Relaxed structures from a DFT study of the reaction Ti* + MoF6(g) → [1 Mo in Ti's place, with 2 F adsorbed]* + TiF4(g) at a top Ti atom (originally bonded to 5 O) on bare anatase TiO2(101)

They can include metastable forms and reference structures, such as a clean host or a free molecule. Learned potentials proposed many of the starting structures, and made any amorphous part.

A slab (F2MoO128Ti63), relaxed in r2SCAN+rVV10 with the first 48 atoms held:
194
Lattice="12.7285 0 0 -3.7716 12.1569 0 0 0 32.5" pbc="T T F"
O 11.499 0.903 6
O 6.255 2.423 6
O 1.01 3.942 6
O 8.494 5.462 6
O 3.249 6.982 6
O -1.995 8.501 6
O 5.488 10.021 6
O 0.244 11.54 6
O 8.688 0.63 6.66
O 3.443 2.15 6.66
O 10.927 3.67 6.66
O 5.682 5.189 6.66
O 0.438 6.709 6.66
O 7.922 8.229 6.66
O 2.677 9.748 6.66
O -2.568 11.268 6.66
Ti 2.732 0.33 6.878
Ti 10.216 1.849 6.878
Ti 4.971 3.369 6.878
Ti -0.273 4.889 6.878
Ti 7.211 6.408 6.878
Ti 1.966 7.928 6.878
Ti 9.45 9.448 6.878
Ti 4.205 10.967 6.878
Ti 12.449 0.203 7.408
O 1.151 1.494 7.402
Ti 7.205 1.722 7.408
O 8.635 3.014 7.402
Ti 1.96 3.242 7.408
O 3.39 4.533 7.402
Ti 9.444 4.762 7.408
O -1.854 6.053 7.402
Ti 4.199 6.281 7.408
O 5.63 7.573 7.402
Ti -1.045 7.801 7.408
O 0.385 9.092 7.402
Ti 6.439 9.32 7.408
O 7.869 10.612 7.402
Ti 1.194 10.84 7.408
O 2.624 12.132 7.402
O 10.98 1.286 8.378
O 5.735 2.806 8.378
O 0.491 4.326 8.378
O 7.974 5.845 8.378
O 2.73 7.365 8.378
O -2.515 8.884 8.378
O 4.969 10.404 8.378
O -0.276 11.924 8.378
O 7.548 1.47 9.448
O 9.787 4.51 9.446
O 4.542 6.028 9.449
O 6.785 9.069 9.45
O 1.536 10.59 9.45
O 2.304 2.986 9.451
O -0.704 7.549 9.45
O -3.702 12.105 9.466
Ti 11.415 0.966 10.315
Ti 6.142 2.505 10.321
Ti 0.892 4.023 10.322
Ti 8.381 5.546 10.32
Ti 3.131 7.064 10.321
Ti -2.11 8.589 10.32
Ti 5.379 10.112 10.322
Ti 0.117 11.63 10.315
O 4.699 1.222 10.382
O -0.543 2.74 10.38
O 6.935 4.266 10.378
O 1.692 5.783 10.379
O 9.177 7.305 10.381
O 3.932 8.824 10.376
O -1.308 10.342 10.39
O 6.177 11.861 10.38
O 2.378 0.591 10.939
O 9.856 2.114 10.924
O 4.612 3.631 10.931
O -0.631 5.15 10.927
O 6.852 6.673 10.932
O 1.608 8.192 10.925
O 9.094 9.71 10.938
O 3.849 11.231 10.926
Ti 8.441 0.829 10.985
Ti 3.185 2.344 10.99
Ti 10.666 3.848 10.981
Ti 5.424 5.38 10.985
Ti 0.179 6.895 10.987
Ti 7.663 8.419 10.988
Ti 2.429 9.936 10.971
Ti -2.815 11.446 11.064
O 6.997 1.877 11.843
O 1.752 3.396 11.846
O 9.234 4.913 11.839
O 3.986 6.437 11.844
O -1.251 7.964 11.848
O 6.229 9.477 11.845
O 12.237 0.357 11.859
O 0.982 10.989 11.851
O 11.009 3.609 12.946
O 5.758 5.129 12.95
O 0.522 6.655 12.95
O 2.763 9.685 12.949
O 8.766 0.564 12.953
O 3.522 2.084 12.961
O 8.008 8.176 12.955
O -2.481 11.206 12.998
Ti 12.627 0.073 13.815
Ti 7.336 1.621 13.807
Ti 2.081 3.14 13.814
Ti 9.58 4.662 13.802
Ti 4.318 6.184 13.808
Ti -0.92 7.716 13.802
Ti 6.574 9.237 13.812
Ti 1.287 10.764 13.77
O 5.899 0.336 13.868
O 0.666 1.847 13.876
O 8.145 3.373 13.865
O 2.902 4.893 13.869
O 10.382 6.418 13.862
O 5.134 7.938 13.853
O -0.097 9.453 13.912
O 7.384 10.969 13.878
O 11.06 1.226 14.408
O 5.822 2.746 14.412
O 0.574 4.258 14.407
O 8.059 5.78 14.399
O 2.818 7.301 14.434
Ti 3.631 9.054 14.433
O 5.061 10.338 14.438
Ti 4.38 1.471 14.486
Ti -0.874 2.961 14.471
Ti 6.625 4.499 14.461
Ti 1.368 6.011 14.472
Ti 8.861 7.532 14.47
O -2.426 8.815 14.453
O -0.18 11.857 14.459
Ti 5.868 12.112 14.478
Ti -1.6 10.547 14.688
O 8.21 0.978 15.344
O 10.45 4.015 15.337
O 5.216 5.552 15.343
O -0.045 7.048 15.337
O 7.434 8.566 15.348
O 2.225 10.101 15.342
O 2.963 2.502 15.356
O -3.062 11.626 15.39
O 4.8 1.223 16.429
O -0.471 2.682 16.417
O 7.012 4.229 16.416
O 1.752 5.714 16.415
O 9.205 7.219 16.42
F 4.007 8.759 16.396
O 6.264 11.828 16.427
O -1.262 10.295 16.521
Ti 2.398 9.914 17.254
Ti 8.548 0.735 17.386
O 1.885 0.96 17.421
Ti 3.294 2.251 17.396
O 9.347 2.491 17.371
Ti 10.785 3.768 17.381
O 4.098 4.031 17.4
Ti 5.521 5.279 17.352
O -1.156 5.516 17.364
Ti 0.258 6.831 17.358
Ti 7.784 8.345 17.358
O 1.098 8.567 17.368
O 8.565 10.071 17.416
Ti -2.658 11.337 17.406
O 3.354 11.606 17.39
O 6.266 7.095 17.47
Ti 5.554 0.646 17.927
Ti 0.282 2.117 17.921
Ti 7.773 3.662 17.924
Ti 2.476 5.164 17.931
Ti 9.988 6.674 17.926
Ti 7.032 11.291 17.932
O 1.049 10.988 18.042
O 12.299 0.318 18.142
O 1.811 3.35 18.139
O -1.23 7.881 18.106
O 7.077 1.84 18.156
O 9.299 4.855 18.163
O 4.024 6.407 18.162
O 6.267 9.443 18.161
Ti -0.443 9.663 18.363
Mo 4.902 8.109 18.603
O 3.458 9.169 18.73
O 9.494 0.046 18.803
O 4.254 1.566 18.803
O 11.732 3.075 18.791
O 6.471 4.607 18.775
O 1.204 6.124 18.782
O 8.7 7.632 18.781
O -1.835 10.701 18.892
F 0.208 9.278 19.961
O 5.312 7.805 20.185

A slab (F2MoO128Ti63), relaxed in r2SCAN+rVV10 with the first 48 atoms held:
194
Lattice="12.7285 0 0 -3.7716 12.1569 0 0 0 32.5" pbc="T T F"
O 11.499 0.903 6
O 6.255 2.423 6
O 1.01 3.942 6
O 8.494 5.462 6
O 3.249 6.982 6
O -1.995 8.501 6
O 5.488 10.021 6
O 0.244 11.54 6
O 8.688 0.63 6.66
O 3.443 2.15 6.66
O 10.927 3.67 6.66
O 5.682 5.189 6.66
O 0.438 6.709 6.66
O 7.922 8.229 6.66
O 2.677 9.748 6.66
O -2.568 11.268 6.66
Ti 2.732 0.33 6.878
Ti 10.216 1.849 6.878
Ti 4.971 3.369 6.878
Ti -0.273 4.889 6.878
Ti 7.211 6.408 6.878
Ti 1.966 7.928 6.878
Ti 9.45 9.448 6.878
Ti 4.205 10.967 6.878
Ti 12.449 0.203 7.408
O 1.151 1.494 7.402
Ti 7.205 1.722 7.408
O 8.635 3.014 7.402
Ti 1.96 3.242 7.408
O 3.39 4.533 7.402
Ti 9.444 4.762 7.408
O -1.854 6.053 7.402
Ti 4.199 6.281 7.408
O 5.63 7.573 7.402
Ti -1.045 7.801 7.408
O 0.385 9.092 7.402
Ti 6.439 9.32 7.408
O 7.869 10.612 7.402
Ti 1.194 10.84 7.408
O 2.624 12.132 7.402
O 10.98 1.286 8.378
O 5.735 2.806 8.378
O 0.491 4.326 8.378
O 7.974 5.845 8.378
O 2.73 7.365 8.378
O -2.515 8.884 8.378
O 4.969 10.404 8.378
O -0.276 11.924 8.378
O 2.302 2.991 9.449
O 4.541 6.029 9.446
O 6.781 9.07 9.446
O -3.709 12.109 9.449
O 7.552 1.469 9.451
O 9.793 4.505 9.465
O -0.7 7.545 9.451
O 1.538 10.587 9.45
Ti 11.383 0.993 10.32
Ti 6.145 2.51 10.322
Ti 0.89 4.026 10.319
Ti 8.411 5.523 10.314
Ti 3.133 7.061 10.32
Ti -2.111 8.581 10.322
Ti 5.378 10.109 10.32
Ti 0.12 11.632 10.317
O 4.7 1.222 10.381
O -0.545 2.744 10.388
O 6.943 4.262 10.382
O 1.692 5.784 10.379
O 9.181 7.3 10.382
O 3.929 8.826 10.375
O -1.309 10.342 10.381
O 6.171 11.864 10.379
O 2.375 0.593 10.921
O 9.859 2.11 10.943
O 4.615 3.632 10.921
O -0.629 5.152 10.943
O 6.85 6.674 10.921
O 1.608 8.191 10.935
O 9.092 9.71 10.922
O 3.847 11.231 10.935
Ti 8.43 0.823 10.992
Ti 3.19 2.345 10.984
Ti 5.436 5.387 10.98
Ti 0.179 6.9 10.992
Ti 7.66 8.406 10.979
Ti 2.424 9.935 10.972
Ti -2.829 11.452 10.984
Ti 10.683 3.85 11.064
O 12.24 0.363 11.846
O 6.996 1.875 11.846
O 1.746 3.396 11.846
O 3.989 6.439 11.842
O -1.251 7.956 11.846
O 6.227 9.476 11.841
O 0.988 10.993 11.849
O 9.234 4.917 11.856
O 3.52 2.089 12.945
O 5.757 5.127 12.942
O 8.004 8.176 12.943
O -2.487 11.213 12.945
O 8.772 0.567 12.965
O 11.015 3.605 12.995
O 0.524 6.647 12.965
O 2.764 9.684 12.958
Ti 12.571 0.125 13.799
Ti 7.342 1.628 13.815
Ti 2.071 3.15 13.799
Ti 9.631 4.624 13.813
Ti 4.323 6.18 13.803
Ti -0.915 7.698 13.816
O 5.13 7.941 13.849
Ti 6.573 9.233 13.803
Ti 1.297 10.765 13.779
O 5.909 0.329 13.873
O 0.666 1.852 13.908
O 8.157 3.367 13.876
O 2.895 4.901 13.866
O 10.395 6.405 13.876
O -0.098 9.452 13.872
O 7.371 10.976 13.866
O 5.825 2.747 14.403
O 8.057 5.784 14.386
O 2.822 7.301 14.446
O -2.432 8.816 14.403
Ti 3.627 9.048 14.441
O 5.057 10.335 14.446
O -0.188 11.859 14.412
O 11.069 1.218 14.453
Ti 4.385 1.476 14.465
O 0.582 4.261 14.453
Ti 6.644 4.51 14.451
Ti 1.372 6.018 14.494
Ti 8.855 7.512 14.452
Ti -1.644 10.568 14.465
Ti 5.852 12.1 14.494
Ti -0.826 2.951 14.697
O 2.981 2.514 15.334
O 5.226 5.558 15.333
O 7.434 8.555 15.334
O -3.052 11.601 15.334
O 8.204 0.98 15.359
O 10.436 4.031 15.389
O -0.039 7.068 15.359
O 2.215 10.088 15.363
O 4.781 1.185 16.405
O 7.022 4.233 16.406
O 1.764 5.743 16.437
O 9.231 7.232 16.406
F 4.014 8.763 16.411
O -1.249 10.276 16.405
O 6.232 11.807 16.437
O -0.488 2.702 16.524
Ti 5.534 5.27 17.341
Ti 7.801 8.347 17.341
Ti 2.448 9.917 17.281
Ti 8.547 0.748 17.401
O 1.854 0.976 17.36
Ti 3.254 2.256 17.351
O 9.354 2.48 17.417
Ti 10.835 3.738 17.412
O 4.11 4.036 17.369
O -1.131 5.525 17.417
Ti 0.284 6.809 17.401
O 1.114 8.567 17.416
O 8.557 10.072 17.37
Ti -2.724 11.417 17.35
O 3.342 11.591 17.416
O 6.28 7.094 17.466
Ti 5.525 0.655 17.919
Ti 7.788 3.672 17.916
Ti 2.507 5.16 17.939
Ti 9.995 6.667 17.916
Ti -0.523 9.723 17.919
Ti 7.009 11.27 17.939
O 12.276 0.288 18.105
O 7.055 1.84 18.129
O 1.828 3.384 18.106
O 9.287 4.878 18.142
O -1.202 7.91 18.128
O 1.04 10.955 18.079
O 4.05 6.399 18.181
O 6.282 9.429 18.182
Ti 0.345 2.088 18.375
Mo 4.932 8.087 18.623
O 9.485 0.038 18.814
O 4.223 1.571 18.771
O 6.475 4.599 18.768
O 1.24 6.123 18.814
O 8.721 7.647 18.768
O 3.485 9.153 18.756
O -1.784 10.694 18.77
O 11.674 3.119 18.897
F 0.947 1.645 19.976
O 5.349 7.779 20.202
